Computed properties of CuAl2S3I (Cm)

CuAl2S3I was modelled from AgAl2S3I (Cm; itself a constructed crystal) by replacing Ag by Cu.

Our DFT code relaxed the cell in HSE06, with our DFT code's soft PAW datasets, plane waves to 420 eV, Gaussian smearing of 0.02 eV. That geometry also served for TASK (VASP). A copy was also relaxed with r2SCAN (our DFT code) and the machine-learned potential PET-OMat-S.

Computing times, on virtual CPUs of a shared AMD EPYC server
Method | k-points | One run
HSE06 (our DFT code) | 7×7×4 | 1.8 min on 4 CPUs
HSE06 (VASP) | 4×4×3 | not given
r2SCAN (our DFT code) | 7×7×4 | 68 s on 1 CPU
TASK (VASP) | 7×7×4 | not given
mBJ (VASP) | 7×7×4 | not given
DD-RSH-CAM (VASP) | 4×4×2 | not given
PET-OMat-S | n/a | under 1 s on 1 CPU
One run is the wall time to compute the 7-atom cell from scratch, at fixed geometry with those k-points, plus any analysis of its bands, orbitals and charges, which differs between methods. One run of DD-RSH-CAM (VASP) leaves out the run for its permittivity. Semilocal runs correct the energies, forces and stresses of HSE06 (VASP) for a coarse k-mesh, and a single run's time leaves them out.

Spin-orbit coupling is left out of the properties listed below, though the crystal holds I. The formation energy's elemental references include the I2 molecule and the S8 molecule. TASK is a meta-GGA for band gaps, whose exchange depends strongly on the kinetic energy density, with LDA correlation.

Property | HSE06 | r2SCAN | PET-OMat-S | TASK
Band gap (eV) | 2.80 | 1.98 | n/a | 2.67
Formation energy (eV/atom) | −0.977 | −1.005 | −0.834 | n/a
Volume per atom (Å³) | 22.65 | 22.35 | 22.71 | n/a
Bulk modulus (GPa) | n/a | n/a | 46 | n/a
Harmonic-mean electron mass (m_e) | n/a | 0.524 | n/a | 0.568
Harmonic-mean hole mass (m_e) | 1.01 | 1.42 | n/a | 1.97

In HSE06 the gap is direct; the valence edge is mainly I p, Cu d and S p; the conduction edge is mainly Al s, Al p and S s. The hybrid DD-RSH-CAM in the program VASP disagrees on the band gap, giving 3.53 eV.

At 0 K, PET-OMat-S finds no imaginary vibration in a supercell of 56 atoms.

The crystal is monoclinic (Cm). Its primitive cell in fractional coordinates:
a, b, c = 6.637, 6.637, 6.766 Å; α, β, γ = 99.36°, 99.36°, 32.68°
Al 0.7337 0.7337 0.2854
Al 0.4869 0.4869 0.5203
S 0.5543 0.5543 0.227
S 0.3015 0.3015 0.4605
S 0.0378 0.0378 0.6963
Cu 0.0023 0.0023 0.0233
I 0.7895 0.7895 0.9476

Cu has 1 I at 2.67 and 3 S at 2.33 to 2.35 Å.